Relaxed crystal structures

In4SnSe2S6 (R3m), relaxed in r2SCAN+rVV10:
{"group": "R3m", "cell": {"a": 7.659, "c": 18.626}, "sites": [["In", "3a", 0, 0, 0.119], ["In", "9b", 0.5135, 0.4865, -0.005], ["Sn", "3a", 0, 0, 0.5068], ["Se", "3a", 0, 0, 0.2567], ["Se", "3a", 0, 0, 0.753], ["S", "9b", 0.1802, 0.8198, 0.0775], ["S", "9b", 0.8268, 0.1732, 0.9114]]}

In4HfSe2S6 (R3m), relaxed in r2SCAN+rVV10:
{"group": "R3m", "cell": {"a": 7.645, "c": 18.572}, "sites": [["In", "3a", 0, 0, 0.119], ["In", "9b", 0.5113, 0.4887, -0.0009], ["Hf", "3a", 0, 0, 0.5156], ["Se", "3a", 0, 0, 0.2592], ["Se", "3a", 0, 0, 0.7552], ["S", "9b", 0.1817, 0.8183, 0.0836], ["S", "9b", 0.8278, 0.1722, 0.9151]]}

In4TiSe2S6 (R3m), relaxed in r2SCAN+rVV10:
{"group": "R3m", "cell": {"a": 7.619, "c": 18.304}, "sites": [["In", "3a", 0, 0, 0.119], ["In", "9b", 0.5097, 0.4903, 0.0031], ["Ti", "3a", 0, 0, 0.5221], ["Se", "3a", 0, 0, 0.2606], ["Se", "3a", 0, 0, 0.7593], ["S", "9b", 0.1836, 0.8164, 0.0879], ["S", "9b", 0.8228, 0.1772, 0.9146]]}

Zn2Ti3Se2S6 (P4332), relaxed in r2SCAN+rVV10:
{"group": "P4_332", "cell": {"a": 10.2}, "sites": [["Zn", "8c", 1.0037, 1.0037, 1.0037], ["Ti", "12d", 0.125, 0.361, 0.889], ["Se", "8c", 0.3833, 0.3833, 0.3833], ["S", "24e", 0.1164, 0.1244, 0.3852]]}

Zn2Ti3Se2S6 (P43212), relaxed in r2SCAN+rVV10:
{"group": "P4_32_12", "cell": {"a": 10.207, "c": 10.219}, "sites": [["Zn", "8b", 0.0107, 0.2577, 0.3695], ["Ti", "4a", 0.6163, 0.6163, 0], ["Ti", "8b", 0.1242, 0.6252, 0.5055], ["Se", "8b", 0.1233, 0.867, 0.4988], ["S", "8b", 0.1124, 0.3869, 0.984], ["S", "8b", 0.1125, 0.1378, 0.7472], ["S", "8b", 0.1171, 0.6386, 0.2597]]}

In4TiSe4S4 (R3m), relaxed in r2SCAN+rVV10:
{"group": "R3m", "cell": {"a": 7.599, "c": 18.388}, "sites": [["In", "3a", 0, 0, 0.122], ["In", "9b", 0.5074, 0.4926, -0.0033], ["Ti", "3a", 0, 0, 0.5128], ["S", "3a", 0, 0, 0.2586], ["Se", "3a", 0, 0, 0.7512], ["S", "9b", 0.1832, 0.8168, 0.0837], ["Se", "9b", 0.8345, 0.1655, 0.9067]]}

In3GaSe4S2 (I41/amd), relaxed in r2SCAN+rVV10:
{"group": "I4_1/amd", "origin": 2, "cell": {"a": 7.803, "c": 33.183}, "sites": [["Ga", "8e", 0, 0.25, 0.2041], ["In", "8c", 0, 0, 0], ["In", "16h", 0, 0.9772, 0.3313], ["Se", "16h", 0, 0.0033, 0.2481], ["S", "16h", 0, 0.016, 0.0764], ["Se", "16h", 0, 0.011, 0.4138]]}

In4Se3S3 (I41md), relaxed in r2SCAN+rVV10:
{"group": "I4_1md", "cell": {"a": 7.896, "c": 33.257}, "sites": [["In", "4a", 0, 0, 0.205], ["In", "4a", 0, 0, 0.5425], ["In", "8b", 0, 0.2415, -0.0041], ["In", "8b", 0, 0.2779, 0.3281], ["In", "8b", 0, 0.2252, 0.6651], ["S", "8b", 0, 0.2605, 0.2478], ["Se", "8b", 0, 0.238, 0.7469], ["S", "8b", 0, 0.2331, 0.0728], ["S", "8b", 0, 0.2655, 0.9192], ["Se", "8b", 0, 0.2311, 0.4107], ["Se", "8b", 0, 0.2757, 0.5836]]}

In4Se3S3 (I41md), relaxed in r2SCAN:
{"group": "I4_1md", "cell": {"a": 7.938, "c": 33.48}, "sites": [["In", "4a", 0, 0, 0.205], ["In", "4a", 0, 0, 0.5427], ["In", "8b", 0, 0.2415, -0.004], ["In", "8b", 0, 0.2767, 0.3278], ["In", "8b", 0, 0.2263, 0.6656], ["S", "8b", 0, 0.2601, 0.2477], ["Se", "8b", 0, 0.2383, 0.7472], ["S", "8b", 0, 0.2305, 0.0724], ["S", "8b", 0, 0.2679, 0.92], ["Se", "8b", 0, 0.2317, 0.4105], ["Se", "8b", 0, 0.2748, 0.5841]]}

In8Se7S5 (Imm2), relaxed in r2SCAN+rVV10:
{"group": "Imm2", "cell": {"a": 7.943, "b": 7.932, "c": 33.359}, "sites": [["In", "2a", 0, 0, 0.207], ["In", "2b", 0, 0.5, 0.4521], ["In", "2a", 0, 0, 0.5455], ["In", "2b", 0, 0.5, 0.7936], ["In", "4d", 0, 0.2494, -0.0014], ["In", "4c", 0.2582, 0, 0.7476], ["In", "4d", 0, 0.2768, 0.3288], ["In", "4c", 0.2203, 0, 0.0823], ["In", "4d", 0, 0.2234, 0.6673], ["In", "4c", 0.2769, 0, 0.4158], ["S", "4d", 0, 0.2613, 0.2491], ["Se", "4c", 0.2418, 0, -0.0006], ["Se", "4d", 0, 0.2368, 0.7487], ["Se", "4c", 0.2585, 0, 0.4984], ["S", "4d", 0, 0.2332, 0.0761], ["S", "4c", 0.269, 0, 0.8241], ["S", "4d", 0, 0.2681, 0.9213], ["S", "4c", 0.234, 0, 0.6714], ["Se", "4d", 0, 0.2267, 0.4106], ["Se", "4c", 0.2702, 0, 0.1636], ["Se", "4d", 0, 0.2752, 0.5866], ["Se", "4c", 0.2252, 0, 0.3343]]}

In4Se3S3 (I-4m2), relaxed in r2SCAN+rVV10:
{"group": "I-4m2", "cell": {"a": 7.893, "c": 33.281}, "sites": [["In", "4f", 0, 0.5, 0.0828], ["In", "4e", 0, 0, 0.3297], ["In", "8i", 0.2426, 0, 0.1239], ["In", "8i", 0.2249, 0, 0.7946], ["In", "8i", 0.2776, 0, 0.4576], ["S", "8i", 0.2396, 0, 0.8746], ["Se", "8i", 0.2616, 0, 0.3756], ["S", "8i", 0.2639, 0, 0.0473], ["S", "8i", 0.2318, 0, 0.2009], ["Se", "8i", 0.2736, 0, 0.7119], ["Se", "8i", 0.2291, 0, 0.5389]]}

In4Se3S3 (I41md), relaxed in r2SCAN+rVV10:
{"group": "I4_1md", "cell": {"a": 7.781, "c": 33.031}, "sites": [["In", "4a", 0, 0, 0.206], ["In", "4a", 0, 0, 0.5408], ["In", "8b", 0, 0.2552, -0.003], ["In", "8b", 0, 0.264, 0.3274], ["In", "8b", 0, 0.2306, 0.6636], ["S", "8b", 0, 0.2614, 0.2483], ["S", "8b", 0, 0.2438, 0.7451], ["Se", "8b", 0, 0.2511, 0.0767], ["Se", "8b", 0, 0.2479, 0.9166], ["Se", "8b", 0, 0.2295, 0.4103], ["S", "8b", 0, 0.271, 0.5822]]}

In4Se3S3 (P3m1), relaxed in r2SCAN+rVV10:
{"group": "P3m1", "cell": {"a": 3.966, "c": 18.887}, "sites": [["Se", "1b", "1/3", "2/3", 0], ["In", "1c", "2/3", "1/3", 0.0722], ["S", "1a", 0, 0, 0.1538], ["In", "1a", 0, 0, 0.2816], ["Se", "1b", "1/3", "2/3", 0.3474], ["Se", "1c", "2/3", "1/3", 0.5075], ["In", "1b", "1/3", "2/3", 0.5798], ["S", "1a", 0, 0, 0.6615], ["In", "1a", 0, 0, 0.7894], ["S", "1c", "2/3", "1/3", 0.8445]]}
